Relaxed crystal structures

Na2MnSnO4 (P2/m), relaxed in r2SCAN+U:
{"group": "P2/m", "cell": {"a": 5.542, "b": 3.174, "c": 5.701, "beta": 108.85}, "sites": [["Na", "1a", 0, 0, 0], ["Na", "1e", 0.5, 0.5, 0], ["Mn", "1f", 0, 0.5, 0.5], ["Sn", "1g", 0.5, 0, 0.5], ["O", "2m", 0.257, 0, 0.7052], ["O", "2n", 0.2768, 0.5, 0.2864]]}

Na2MnSnO4 (P2/c), relaxed in r2SCAN+U:
{"group": "P2/c", "cell": {"a": 5.718, "b": 6.399, "c": 5.476, "beta": 108.78}, "sites": [["Na", "2e", 0, 0.884, 0.25], ["Na", "2e", 0, 0.3693, 0.25], ["Mn", "2f", 0.5, 0.1156, 0.25], ["Sn", "2f", 0.5, 0.6289, 0.25], ["O", "4g", 0.7148, 0.8597, 0.4767], ["O", "4g", 0.7061, 0.3885, 0.4936]]}

Na3Mn5Ge6O20 (P-1), relaxed in r2SCAN+U:
{"group": "P-1", "cell": {"a": 9.153, "b": 10.217, "c": 10.566, "alpha": 65.9, "beta": 84.33, "gamma": 64.92}, "sites": [["Na", "2i", 0.0588, 0.5609, 0.3469], ["Na", "2i", 0.372, 0.8902, 0.4457], ["Na", "2i", 0.378, 0.8697, 0.9207], ["Mn", "1a", 0, 0, 0], ["Mn", "1h", 0.5, 0.5, 0.5], ["Mn", "2i", 0.064, 0.5538, 0.8468], ["Mn", "2i", 0.1626, 0.6735, 0.5498], ["Mn", "2i", 0.1731, 0.6496, 0.0406], ["Mn", "2i", 0.2653, 0.7718, 0.2391], ["Ge", "2i", 0.0487, 0.9374, 0.701], ["Ge", "2i", 0.2191, 0.1587, 0.5673], ["Ge", "2i", 0.2449, 0.1554, 0.0564], ["Ge", "2i", 0.3354, 0.2656, 0.2629], ["Ge", "2i", 0.3518, 0.2658, 0.7577], ["Ge", "2i", 0.4414, 0.5531, 0.8007], ["O", "2i", 0.0391, 0.3227, 0.5072], ["O", "2i", 0.0486, 0.7788, 0.6727], ["O", "2i", 0.0676, 0.3297, 0.0126], ["O", "2i", 0.0816, 0.7958, 0.1517], ["O", "2i", 0.1105, 0.8853, 0.8741], ["O", "2i", 0.1359, 0.8936, 0.36], ["O", "2i", 0.1634, 0.4382, 0.2035], ["O", "2i", 0.183, 0.4433, 0.71], ["O", "2i", 0.2035, 0.9832, 0.599], ["O", "2i", 0.2264, 0.9905, 0.0662], ["O", "2i", 0.2829, 0.5737, 0.4329], ["O", "2i", 0.2867, 0.5443, 0.9065], ["O", "2i", 0.3089, 0.1282, 0.7228], ["O", "2i", 0.34, 0.1165, 0.2158], ["O", "2i", 0.3694, 0.1683, 0.4475], ["O", "2i", 0.3858, 0.6199, 0.6197], ["O", "2i", 0.395, 0.1804, 0.94], ["O", "2i", 0.3859, 0.6266, 0.1402], ["O", "2i", 0.4743, 0.7275, 0.3243], ["O", "2i", 0.491, 0.7053, 0.8002]]}
